Relaxed structures: I4/mmm Gd2BiO2(101) on R-3c Ga2O3(01-12)

3 cells of Gd2BiO2(101) on 3 of Ga2O3(01-12), with [11-1] along [20-2-1]; the film is strained by +0.2% and −3.0% in the plane and +2.0% along its normal. The learned potential PET-MAD placed the film on the substrate, for up to three pairs of terminations. DFT then relaxed up to 6 Å on each side of the interface, with the rest of the substrate held and the rest of the film rigid, and the same atoms of each slab alone.

The interface (12 Bi, 60 Ga, 24 Gd and 114 O atoms), relaxed in r2SCAN+rVV10:
210
Lattice="4.9855 5.3197 0 -9.971 5.3197 0 0 0 44.8" pbc="T T F"
O -4.252 3.525 6.578
O 0.734 3.525 6.578
O -8.208 6.185 6.577
O -3.223 6.185 6.577
O 1.763 6.185 6.577
O -4.252 8.844 6.578
Ga -2.666 2.64 7.002
Ga 2.32 2.64 7.002
Ga -9.793 5.299 7.002
Ga -4.808 5.299 7.002
Ga 0.178 5.299 7.002
Ga -2.666 7.96 7.002
O -0.957 1.434 7.566
O -6.517 4.095 7.566
O -1.532 4.095 7.566
O 3.454 4.095 7.566
O -5.942 6.754 7.566
O -0.957 6.754 7.566
Ga -5.028 2.933 8.378
Ga -0.043 2.933 8.378
Ga -7.432 5.594 8.378
Ga -2.447 5.594 8.378
Ga 2.539 5.594 8.378
Ga -5.028 8.253 8.378
O -3.272 2.186 8.809
O 1.713 2.186 8.809
O -4.201 4.846 8.809
O 0.785 4.846 8.809
O -3.272 7.506 8.809
O -4.201 10.166 8.809
O -5.751 3.087 10.162
O -0.766 3.087 10.162
O -6.71 5.749 10.163
O -1.725 5.749 10.163
O 3.261 5.749 10.163
O -5.751 8.406 10.162
Ga -2.495 2.326 10.534
Ga -4.983 4.985 10.532
Ga 0.003 4.985 10.532
Ga -7.48 7.646 10.534
Ga -2.495 7.646 10.534
Ga -4.983 10.305 10.532
O 0.98 1.133 11.291
O -3.473 3.793 11.291
O 1.513 3.793 11.291
O -4.005 6.453 11.291
O 0.98 6.453 11.291
O -3.473 9.113 11.291
Ga 0 2.605 12.055
Ga -7.478 5.265 12.055
Ga -2.493 5.265 12.055
Ga 2.493 5.265 12.055
Ga -4.986 7.925 12.055
Ga 0 7.925 12.055
O -1.736 1.842 12.393
O -5.742 4.502 12.393
O -0.756 4.502 12.393
O -6.722 7.162 12.393
O -1.736 7.162 12.393
O -5.742 9.822 12.393
O -4.229 2.76 13.82
O 0.756 2.76 13.82
O -8.235 5.42 13.82
O -3.249 5.42 13.82
O 1.736 5.42 13.82
O -4.229 8.08 13.82
Ga -2.493 1.997 14.158
Ga -4.986 4.657 14.158
Ga 0 4.657 14.158
Ga -7.478 7.317 14.158
Ga -2.493 7.317 14.158
Ga -4.986 9.977 14.158
O -0.98 0.809 14.922
O -6.498 3.469 14.922
O -1.513 3.469 14.922
O -5.966 6.129 14.922
O -0.98 6.129 14.922
O -6.498 8.789 14.922
Ga 0 2.281 15.686
Ga -7.478 4.941 15.686
Ga -2.493 4.941 15.686
Ga 2.493 4.941 15.686
Ga -4.985 7.601 15.686
Ga 0 7.601 15.686
O -4.229 4.178 16.024
O 0.756 4.178 16.024
O -8.235 6.838 16.024
O -3.249 6.838 16.024
O 1.736 6.838 16.024
O -4.229 9.498 16.024
O -0.756 2.437 17.451
O -6.722 5.097 17.451
O -1.736 5.097 17.451
O 3.249 5.097 17.451
O -5.742 7.756 17.451
O -0.756 7.756 17.451
Ga -2.493 1.674 17.789
Ga -4.986 4.333 17.789
Ga 0 4.333 17.789
Ga -7.478 6.993 17.789
Ga -2.493 6.993 17.789
Ga -4.986 9.653 17.789
O -3.472 3.149 18.531
O 1.51 3.143 18.521
O -8.993 5.789 18.547
O -4.01 5.813 18.528
O 0.976 5.812 18.53
O -3.479 8.447 18.58
Ga -0.004 1.957 19.287
Ga -7.466 4.595 19.315
Ga -2.493 4.598 19.294
Ga 2.483 4.602 19.3
Ga -4.986 7.248 19.346
Ga 0.01 7.296 19.303
O -1.737 1.203 19.638
O -1.708 6.518 19.613
O -5.735 3.862 19.695
O -0.757 3.863 19.68
O -6.722 6.488 19.662
O -5.759 9.128 19.686
O 0.813 2.083 20.977
O -3.234 4.839 21.02
O 1.719 4.782 21.016
O 0.731 7.458 21.048
O -8.269 4.709 21.066
O -4.26 7.312 21.169
Ga -2.471 6.585 21.32
Ga -2.525 1.351 21.39
Ga -0.023 4.13 21.446
Ga -7.492 6.588 21.417
Ga -5.05 9.327 21.443
Ga -4.865 4.052 21.455
O -1.5 2.785 22.223
O -6.069 5.401 22.244
O 3.988 5.498 22.163
O -1.071 5.501 22.295
O -1.626 7.975 22.292
O -6.613 8.062 22.277
Ga 0.086 1.772 22.702
Ga -7.594 4.166 22.871
Ga 2.445 4.337 22.991
Ga -5.153 7.002 23.017
Ga -0.012 6.982 22.967
O 1.726 6.192 23.134
O 0.737 3.546 23.211
O -4.244 3.556 23.247
O -4.408 8.801 23.225
O -8.453 6.115 23.356
Ga -2.207 4.101 23.535
O -4.77 6.164 24.6
O 3.242 4.68 24.732
O -2.466 9.25 24.741
O -0.03 6.931 24.891
Gd -4.404 10.267 25.099
Gd -5.411 3.909 25.216
Gd 2.207 6.704 25.241
Gd -0.774 5.397 26.412
Gd 2.611 3.431 26.521
Gd -3.948 7.026 26.503
O 1.436 5.327 26.742
O -5.126 8.857 26.71
O -1.829 7.251 26.832
Bi -0.28 1.992 27.466
Bi -7.14 5.679 27.726
Bi -3.433 3.74 27.753
O 2.864 3.964 28.657
O -0.468 5.719 28.664
O -3.801 7.482 28.727
Gd 1.709 5.833 29.002
Gd -1.591 7.623 29.01
Gd -4.904 9.367 28.997
Gd 2.105 2.514 30.295
Gd -1.218 4.288 30.295
Gd -4.542 6.061 30.295
O 0.96 4.402 30.616
O -2.364 6.176 30.616
O -5.687 7.949 30.616
Bi -0.851 1.035 31.559
Bi -4.175 2.808 31.559
Bi -7.498 4.581 31.559
O 2.323 2.984 32.499
O -1 4.758 32.499
O -4.324 6.531 32.499
Gd 1.178 4.873 32.821
Gd -2.146 6.647 32.821
Gd -5.469 8.42 32.821
Gd -1.748 3.364 34.038
Gd -5.072 5.137 34.038
Gd -8.396 6.91 34.038
O 0.432 3.448 34.373
O -2.892 5.221 34.373
O -6.215 6.994 34.373
Bi 3.633 5.442 35.358
Bi 0.309 7.215 35.358
Bi -3.015 8.988 35.358
O 1.798 2.008 36.228
O -1.525 3.781 36.228
O -4.849 5.554 36.228
Gd 0.662 3.876 36.561
Gd -2.662 5.649 36.561
Gd -5.985 7.422 36.561
Gd -2.14 2.626 37.949
Gd -5.463 4.399 37.949
Gd -8.787 6.172 37.949
O -0.009 2.62 38.245
O -3.333 4.393 38.245
O -6.657 6.167 38.245
Bi 3.248 4.716 38.395
Bi -0.076 6.489 38.395
Bi -3.4 8.263 38.395

The strained slab of I4/mmm Gd2BiO2(101) alone (12 Bi, 24 Gd and 24 O atoms), relaxed in r2SCAN+rVV10:
60
Lattice="4.9855 5.3197 0 -9.971 5.3197 0 0 0 26.88" pbc="T T F"
O 3.514 4.754 6.669
O 0.19 6.527 6.669
O -3.133 8.3 6.669
Gd 2.33 6.537 7.134
Gd -0.994 8.311 7.134
Gd -4.317 10.084 7.134
Gd 2.753 3.33 8.333
Gd -0.57 5.104 8.333
Gd -3.894 6.877 8.333
O 1.613 5.194 8.642
O -1.71 6.967 8.642
O -5.034 8.741 8.642
Bi -0.158 1.885 9.245
Bi -3.481 3.659 9.245
Bi -6.805 5.432 9.245
O 2.986 3.768 10.49
O -0.338 5.541 10.49
O -3.661 7.315 10.49
Gd 1.858 5.655 10.895
Gd -1.465 7.428 10.895
Gd -4.789 9.201 10.895
Gd -1.119 4.049 12.06
Gd -4.443 5.823 12.06
Gd -7.766 7.596 12.06
O 1.059 4.164 12.381
O -2.265 5.938 12.381
O -5.588 7.711 12.381
Bi -0.752 0.797 13.324
Bi -4.075 2.57 13.324
Bi -7.399 4.343 13.324
O 2.423 2.746 14.264
O -0.901 4.519 14.264
O -4.225 6.293 14.264
Gd 1.277 4.635 14.586
Gd -2.047 6.408 14.586
Gd -5.37 8.182 14.586
Gd -1.649 3.126 15.803
Gd -4.973 4.899 15.803
Gd -8.296 6.672 15.803
O 0.531 3.209 16.138
O -2.793 4.983 16.138
O -6.116 6.756 16.138
Bi 3.732 5.204 17.122
Bi 0.408 6.977 17.122
Bi -2.916 8.75 17.122
O -1.426 3.543 17.993
O -4.75 5.316 17.993
O -8.073 7.09 17.993
Gd 0.761 3.637 18.326
Gd -2.562 5.411 18.326
Gd -5.886 7.184 18.326
Gd -2.041 2.387 19.713
Gd -5.364 4.161 19.713
Gd -8.688 5.934 19.713
O 0.09 2.382 20.009
O -3.234 4.155 20.009
O -6.558 5.928 20.009
Bi 3.347 4.478 20.16
Bi 0.023 6.251 20.16
Bi -3.301 8.024 20.16

The interface (12 Bi, 60 Ga, 24 Gd and 114 O atoms), relaxed in r2SCAN+rVV10:
210
Lattice="4.9855 5.3197 0 -9.971 5.3197 0 0 0 46.08" pbc="T T F"
O -4.252 3.525 7.086
O 0.734 3.525 7.086
O -8.208 6.185 7.085
O -3.223 6.185 7.085
O 1.763 6.185 7.085
O -4.252 8.844 7.086
Ga -2.666 2.64 7.511
Ga 2.32 2.64 7.511
Ga -9.793 5.299 7.51
Ga -4.808 5.299 7.51
Ga 0.178 5.299 7.51
Ga -2.666 7.96 7.511
O -0.957 1.434 8.075
O -6.517 4.095 8.074
O -1.532 4.095 8.074
O 3.454 4.095 8.074
O -5.942 6.754 8.075
O -0.957 6.754 8.075
Ga -5.028 2.933 8.886
Ga -0.043 2.933 8.886
Ga -7.432 5.594 8.886
Ga -2.447 5.594 8.886
Ga 2.539 5.594 8.886
Ga -5.028 8.253 8.886
O -3.272 2.186 9.318
O 1.713 2.186 9.318
O -4.201 4.846 9.317
O 0.785 4.846 9.317
O -3.272 7.506 9.318
O -4.201 10.166 9.317
O -5.751 3.087 10.671
O -0.766 3.087 10.671
O -6.71 5.749 10.671
O -1.725 5.749 10.671
O 3.261 5.749 10.671
O -5.751 8.406 10.671
Ga -2.495 2.326 11.043
Ga -4.983 4.985 11.041
Ga 0.003 4.985 11.041
Ga -7.48 7.646 11.043
Ga -2.495 7.646 11.043
Ga -4.983 10.305 11.041
O 0.98 1.133 11.799
O -3.473 3.793 11.799
O 1.513 3.793 11.799
O -4.005 6.453 11.799
O 0.98 6.453 11.799
O -3.473 9.113 11.799
Ga 0 2.605 12.564
Ga -7.478 5.265 12.564
Ga -2.493 5.265 12.564
Ga 2.493 5.265 12.564
Ga -4.986 7.925 12.564
Ga 0 7.925 12.564
O -1.736 1.842 12.901
O -5.742 4.502 12.901
O -0.756 4.502 12.901
O -6.722 7.162 12.901
O -1.736 7.162 12.901
O -5.742 9.822 12.901
O -4.229 2.76 14.329
O 0.756 2.76 14.329
O -8.235 5.42 14.329
O -3.249 5.42 14.329
O 1.736 5.42 14.329
O -4.229 8.08 14.329
Ga -2.493 1.997 14.666
Ga -4.986 4.657 14.666
Ga 0 4.657 14.666
Ga -7.478 7.317 14.666
Ga -2.493 7.317 14.666
Ga -4.986 9.977 14.666
O -0.98 0.809 15.43
O -6.498 3.469 15.43
O -1.513 3.469 15.43
O -5.966 6.129 15.43
O -0.98 6.129 15.43
O -6.498 8.789 15.43
Ga 0 2.281 16.195
Ga -7.478 4.941 16.195
Ga -2.493 4.941 16.195
Ga 2.493 4.941 16.195
Ga -4.985 7.601 16.195
Ga 0 7.601 16.195
O -4.229 4.178 16.532
O 0.756 4.178 16.532
O -8.235 6.838 16.532
O -3.249 6.838 16.532
O 1.736 6.838 16.532
O -4.229 9.498 16.532
O -0.756 2.437 17.96
O -6.722 5.097 17.96
O -1.736 5.097 17.96
O 3.249 5.097 17.96
O -5.742 7.756 17.96
O -0.756 7.756 17.96
Ga -2.493 1.674 18.297
Ga -4.986 4.333 18.297
Ga 0 4.333 18.297
Ga -7.478 6.993 18.297
Ga -2.493 6.993 18.297
Ga -4.986 9.653 18.297
O -3.47 3.135 19.025
O 1.515 3.142 19.046
O -8.996 5.798 19.045
O -4.012 5.817 19.01
O -3.478 8.464 19.047
O 0.981 5.799 19.057
Ga -0.021 1.93 19.806
Ga -7.471 4.598 19.812
Ga -2.488 4.604 19.771
Ga 2.498 4.612 19.812
Ga -4.975 7.251 19.825
Ga -0.009 7.281 19.81
O -1.746 1.17 20.233
O -0.756 3.834 20.157
O -5.737 3.871 20.173
O -6.725 6.509 20.19
O -1.724 6.529 20.155
O -5.76 9.156 20.191
O 0.755 2.057 21.523
O -8.272 4.706 21.54
O -3.205 4.779 21.451
O 1.768 4.719 21.572
O -4.241 7.409 21.586
O 0.689 7.432 21.551
Ga -4.854 4.023 21.907
Ga -0.037 4.031 21.899
Ga -2.45 6.597 21.935
Ga -7.474 6.671 21.945
Ga -4.98 9.212 21.934
Ga 2.33 6.668 21.975
O -5.976 5.418 22.723
O -1.549 2.655 22.807
O -0.988 5.39 22.795
O -1.529 8.118 22.839
O -6.429 8.058 22.858
O 4.106 5.22 23.055
Ga 0.048 1.596 23.316
Ga -7.54 4.38 23.32
Ga 2.399 4.201 23.413
Ga -4.967 6.789 23.548
O 0.641 3.442 23.644
O -3.249 6.071 23.614
O -4.117 3.622 23.675
Ga -2.398 4.275 23.663
O -8.251 6.141 23.711
Ga 0.054 7.295 23.748
O 1.664 6.069 23.755
O -3.955 8.649 23.967
Gd 0.423 4.981 25.319
O 2.353 3.77 25.437
O -1.793 4.733 25.464
O -4.962 6.859 25.5
Gd -2.621 7.005 25.464
Gd -5.47 9.114 25.579
Bi -4.805 2.836 26.884
Bi -1.217 1.205 27.093
Bi -7.826 4.698 27.132
Gd 1.717 2.75 27.52
O 0.337 4.455 27.484
O -2.955 6.221 27.514
O -6.08 8.155 27.537
Gd -5.126 6.191 27.712
Gd -1.886 4.286 27.766
Gd 1.055 5.723 29.23
Gd -2.233 7.485 29.267
Gd -5.508 9.35 29.313
O 2.209 3.814 29.471
O -1.15 5.549 29.521
O -4.445 7.379 29.542
Bi -4.27 3.644 30.416
Bi -0.978 1.943 30.61
Bi -7.562 5.462 30.671
O 0.815 5.233 31.428
O -2.509 7.006 31.428
O -5.833 8.78 31.428
Gd 1.96 3.344 31.75
Gd -1.363 5.117 31.75
Gd -4.687 6.891 31.75
Gd 1.54 6.65 33.031
Gd -1.784 8.423 33.031
Gd -5.108 10.196 33.031
O 2.685 4.762 33.352
O -0.639 6.535 33.352
O -3.962 8.308 33.352
Bi -0.49 2.809 34.295
Bi -3.813 4.583 34.295
Bi -7.137 6.356 34.295
O 1.309 6.194 35.225
O -2.014 7.968 35.225
O -5.338 9.741 35.225
Gd 2.418 4.277 35.461
Gd -0.906 6.05 35.461
Gd -4.229 7.824 35.461
Gd 0.324 0.373 36.945
Gd -2.999 2.147 36.945
Gd -6.323 3.92 36.945
O 3.13 5.608 37.121
O -0.193 7.382 37.121
O -3.517 9.155 37.121
Bi -0.098 3.577 37.843
Bi -3.421 5.35 37.843
Bi -6.745 7.124 37.843
Gd 2.759 4.91 39.067
Gd -0.565 6.683 39.067
O 1.574 6.694 39.117
Gd -3.888 8.457 39.067
O -1.75 8.467 39.117
O -5.073 10.241 39.117

The strained slab of I4/mmm Gd2BiO2(101) alone (12 Bi, 24 Gd and 24 O atoms), relaxed in r2SCAN+rVV10:
60
Lattice="4.9855 5.3197 0 -9.971 5.3197 0 0 0 26.88" pbc="T T F"
O 1.769 3.048 6.647
O -1.554 4.821 6.647
O -4.878 6.595 6.647
Gd 0.609 4.874 6.654
Gd -2.715 6.647 6.654
Gd -6.039 8.42 6.654
Bi -1.53 0.878 7.766
Bi -4.854 2.652 7.766
Bi -8.178 4.425 7.766
O 0.245 4.193 8.651
O -3.078 5.966 8.651
O -6.402 7.74 8.651
Gd 1.371 2.302 8.809
Gd -1.953 4.075 8.809
Gd -5.277 5.849 8.809
Gd 0.977 5.564 10.298
Gd -2.346 7.337 10.298
Gd -5.67 9.111 10.298
O 2.08 3.631 10.57
O -1.244 5.404 10.57
O -4.567 7.177 10.57
Bi -1.074 1.737 11.608
Bi -4.398 3.51 11.608
Bi -7.722 5.283 11.608
O 0.71 5.074 12.473
O -2.614 6.847 12.473
O -5.937 8.621 12.473
Gd 1.856 3.185 12.795
Gd -1.468 4.958 12.795
Gd -4.792 6.732 12.795
Gd 1.435 6.491 14.076
Gd -1.889 8.264 14.076
Gd -5.212 10.037 14.076
O 2.581 4.603 14.397
O -0.743 6.376 14.397
O -4.067 8.149 14.397
Bi -0.594 2.651 15.34
Bi -3.918 4.424 15.34
Bi -7.241 6.197 15.34
O 1.205 6.035 16.27
O -2.119 7.809 16.27
O -5.443 9.582 16.27
Gd 2.313 4.118 16.506
Gd -1.01 5.891 16.506
Gd -4.334 7.665 16.506
Gd -3.104 1.988 17.99
Gd -6.428 3.761 17.99
Gd -9.751 5.534 17.99
O 3.026 5.449 18.166
O -0.298 7.223 18.166
O -3.621 8.996 18.166
Bi -0.202 3.418 18.888
Bi -3.526 5.191 18.888
Bi -6.85 6.965 18.888
Gd 2.655 4.751 20.112
Gd -0.669 6.524 20.112
Gd -3.993 8.298 20.112
O 1.47 6.535 20.161
O -1.854 8.308 20.161
O -5.178 10.082 20.161

The interface (12 Bi, 60 Ga, 24 Gd and 114 O atoms), relaxed in r2SCAN+rVV10:
210
Lattice="4.9855 5.3197 0 -9.971 5.3197 0 0 0 46.08" pbc="T T F"
O -4.252 3.525 6.924
O 0.734 3.525 6.924
O -8.208 6.185 6.924
O -3.223 6.185 6.924
O 1.763 6.185 6.924
O -4.252 8.844 6.924
Ga -2.666 2.64 7.349
Ga 2.32 2.64 7.349
Ga -9.793 5.299 7.349
Ga -4.808 5.299 7.349
Ga 0.178 5.299 7.349
Ga -2.666 7.96 7.349
O -0.957 1.434 7.913
O -6.517 4.095 7.913
O -1.532 4.095 7.913
O 3.454 4.095 7.913
O -5.942 6.754 7.913
O -0.957 6.754 7.913
Ga -5.028 2.933 8.724
Ga -0.043 2.933 8.724
Ga -7.432 5.594 8.725
Ga -2.447 5.594 8.725
Ga 2.539 5.594 8.725
Ga -5.028 8.253 8.724
O -3.272 2.186 9.156
O 1.713 2.186 9.156
O -4.201 4.846 9.155
O 0.785 4.846 9.155
O -3.272 7.506 9.156
O -4.201 10.166 9.155
O -5.751 3.087 10.509
O -0.766 3.087 10.509
O -6.71 5.749 10.51
O -1.725 5.749 10.51
O 3.261 5.749 10.51
O -5.751 8.406 10.509
Ga -2.495 2.326 10.881
Ga -4.983 4.985 10.879
Ga 0.003 4.985 10.879
Ga -7.48 7.646 10.881
Ga -2.495 7.646 10.881
Ga -4.983 10.305 10.879
O 0.98 1.133 11.638
O -3.473 3.793 11.638
O 1.513 3.793 11.638
O -4.005 6.453 11.638
O 0.98 6.453 11.638
O -3.473 9.113 11.638
Ga 0 2.605 12.402
Ga -7.478 5.265 12.402
Ga -2.493 5.265 12.402
Ga 2.493 5.265 12.402
Ga -4.986 7.925 12.402
Ga 0 7.925 12.402
O -1.736 1.842 12.739
O -5.742 4.502 12.739
O -0.756 4.502 12.739
O -6.722 7.162 12.739
O -1.736 7.162 12.739
O -5.742 9.822 12.739
O -4.229 2.76 14.167
O 0.756 2.76 14.167
O -8.235 5.42 14.167
O -3.249 5.42 14.167
O 1.736 5.42 14.167
O -4.229 8.08 14.167
Ga -2.493 1.997 14.504
Ga -4.986 4.657 14.504
Ga 0 4.657 14.504
Ga -7.478 7.317 14.504
Ga -2.493 7.317 14.504
Ga -4.986 9.977 14.504
O -0.98 0.809 15.269
O -6.498 3.469 15.269
O -1.513 3.469 15.269
O -5.966 6.129 15.269
O -0.98 6.129 15.269
O -6.498 8.789 15.269
Ga 0 2.281 16.033
Ga -7.478 4.941 16.033
Ga -2.493 4.941 16.033
Ga 2.493 4.941 16.033
Ga -4.985 7.601 16.033
Ga 0 7.601 16.033
O -4.229 4.178 16.37
O 0.756 4.178 16.37
O -8.235 6.838 16.37
O -3.249 6.838 16.37
O 1.736 6.838 16.37
O -4.229 9.498 16.37
O -0.756 2.437 17.798
O -6.722 5.097 17.798
O -1.736 5.097 17.798
O 3.249 5.097 17.798
O -5.742 7.756 17.798
O -0.756 7.756 17.798
Ga -2.493 1.674 18.135
Ga -4.986 4.333 18.135
Ga 0 4.333 18.135
Ga -7.478 6.993 18.135
Ga -2.493 6.993 18.135
Ga -4.986 9.653 18.135
O 1.513 3.15 18.879
O -3.467 3.151 18.874
O -9 5.8 18.894
O -4.003 5.8 18.887
O 0.983 5.801 18.876
O -3.478 8.46 18.884
Ga -0.013 1.956 19.649
Ga 2.506 4.612 19.641
Ga -4.987 7.26 19.648
Ga 0.005 7.27 19.629
Ga -7.483 4.605 19.662
Ga -2.492 4.609 19.652
O -1.745 1.204 20.014
O -5.755 3.845 19.997
O -0.753 3.865 20.023
O -6.73 6.523 20.001
O -1.72 6.507 20
O -5.746 9.152 20.033
O 0.778 2.126 21.366
O -8.235 4.718 21.408
O -3.233 4.761 21.402
O 1.76 4.773 21.382
O -4.169 7.39 21.378
O 0.713 7.426 21.367
Ga -4.994 3.953 21.76
Ga 0.029 4.08 21.77
Ga -7.472 6.633 21.785
Ga -2.4 6.643 21.772
Ga 2.396 6.679 21.774
Ga -4.976 9.319 21.785
O -5.953 5.478 22.441
O -1.519 2.767 22.581
O -0.978 5.465 22.627
O 3.993 5.481 22.566
O -6.517 8.104 22.661
O -1.548 8.113 22.659
Ga 0.058 1.688 23.124
Ga -4.841 6.85 23.103
Ga -2.565 4.283 23.233
Ga 2.522 4.383 23.242
Ga -7.597 4.285 23.379
O -4.259 3.522 23.545
O -8.317 6.11 23.531
Ga -0.021 7.08 23.51
O 0.797 3.505 23.582
O 1.595 6.1 23.609
O -4.326 8.745 23.593
O -3.185 6.116 23.677
O 3.018 4.697 25.333
O -0.468 6.68 25.394
Gd 0.811 4.811 25.515
Bi -5.783 5.071 25.545
Gd -5.598 8.36 25.605
Bi -1.955 3.078 25.845
Gd -2.603 6.273 25.968
O -3.516 8.147 25.956
Bi -8.449 6.764 26.074
Gd 3.571 5.764 27.463
Gd 0.283 7.648 27.507
O 1.329 5.658 27.628
O -5.326 9.181 27.737
Gd -3.042 9.314 27.677
O -1.864 7.367 27.854
Bi -1.815 3.748 28.866
Bi -5.101 5.48 28.997
Bi 1.458 1.943 29.094
O 3.29 5.295 29.683
O 0.03 7.06 29.714
O -3.379 8.742 29.803
Gd 1.114 5.169 29.937
Gd -2.183 6.89 30.028
Gd -5.582 8.701 29.983
Gd -0.964 1.311 31.375
Gd -4.288 3.084 31.375
Gd -7.612 4.857 31.375
O 1.843 6.516 31.696
O -1.481 8.289 31.696
O -4.804 10.062 31.696
Bi 1.992 2.79 32.639
Bi -1.331 4.564 32.639
Bi -4.655 6.337 32.639
O -1.182 0.841 33.579
O -4.506 2.614 33.579
O -7.83 4.387 33.579
Gd 1.625 6.045 33.902
Gd -1.698 7.818 33.902
Gd -5.022 9.591 33.902
Gd -0.402 2.297 35.024
Gd -3.726 4.07 35.024
Gd -7.05 5.843 35.024
O -2.579 2.219 35.445
O -5.903 3.992 35.445
O -9.226 5.765 35.445
Bi 2.59 3.895 36.695
Bi -0.734 5.668 36.695
Bi -4.058 7.442 36.695
O -0.629 1.869 37.283
O -3.952 3.642 37.283
O -7.276 5.415 37.283
Gd -2.796 1.81 37.573
Gd -6.12 3.583 37.573
Gd -9.444 5.356 37.573
Gd 0.073 3.183 38.768
Gd -3.251 4.957 38.768
Gd -6.574 6.73 38.768
O 1.279 1.443 39.239
O -2.045 3.216 39.239
O -5.369 4.99 39.239

The strained slab of I4/mmm Gd2BiO2(101) alone (12 Bi, 24 Gd and 24 O atoms), relaxed in r2SCAN+rVV10:
60
Lattice="4.9855 5.3197 0 -9.971 5.3197 0 0 0 26.88" pbc="T T F"
Bi -2.169 2.997 6.585
Bi -5.429 4.737 6.586
Bi -8.781 6.533 6.613
O 2.936 4.473 6.773
O -0.385 6.242 6.773
O -3.712 8.025 6.77
Gd 0.79 4.449 7.05
Gd -2.529 6.236 7.038
Gd -5.858 7.999 7.049
Gd 3.608 5.728 8.497
Gd 0.282 7.494 8.503
Gd -3.041 9.275 8.498
O 1.397 5.583 8.83
O -1.929 7.359 8.828
O -5.252 9.134 8.829
Bi 1.572 1.922 9.72
Bi -1.75 3.693 9.709
Bi -5.083 5.471 9.71
O 3.353 5.25 10.721
O 0.027 7.02 10.723
O -3.296 8.795 10.72
Gd 1.154 5.128 11.011
Gd -2.173 6.902 11.009
Gd -5.494 8.676 11.01
Gd -0.89 1.349 12.292
Gd -4.213 3.123 12.292
Gd -7.537 4.896 12.292
O 1.918 6.554 12.613
O -1.406 8.327 12.613
O -4.73 10.101 12.613
Bi 2.067 2.829 13.556
Bi -1.257 4.602 13.556
Bi -4.58 6.375 13.556
O -1.108 0.879 14.495
O -4.431 2.652 14.495
O -7.755 4.426 14.495
Gd 1.7 6.083 14.818
Gd -1.624 7.856 14.818
Gd -4.948 9.63 14.818
Gd -0.328 2.335 15.941
Gd -3.652 4.109 15.941
Gd -6.975 5.882 15.941
O -2.504 2.257 16.362
O -5.828 4.03 16.362
O -9.152 5.804 16.362
Bi 2.664 3.933 17.612
Bi -0.659 5.707 17.612
Bi -3.983 7.48 17.612
O -0.554 1.907 18.2
O -3.878 3.681 18.2
O -7.201 5.454 18.2
Gd -2.722 1.848 18.489
Gd -6.046 3.622 18.489
Gd -9.369 5.395 18.489
Gd 0.148 3.222 19.685
Gd -3.176 4.995 19.685
Gd -6.5 6.768 19.685
O 1.353 1.482 20.155
O -1.97 3.255 20.155
O -5.294 5.028 20.155
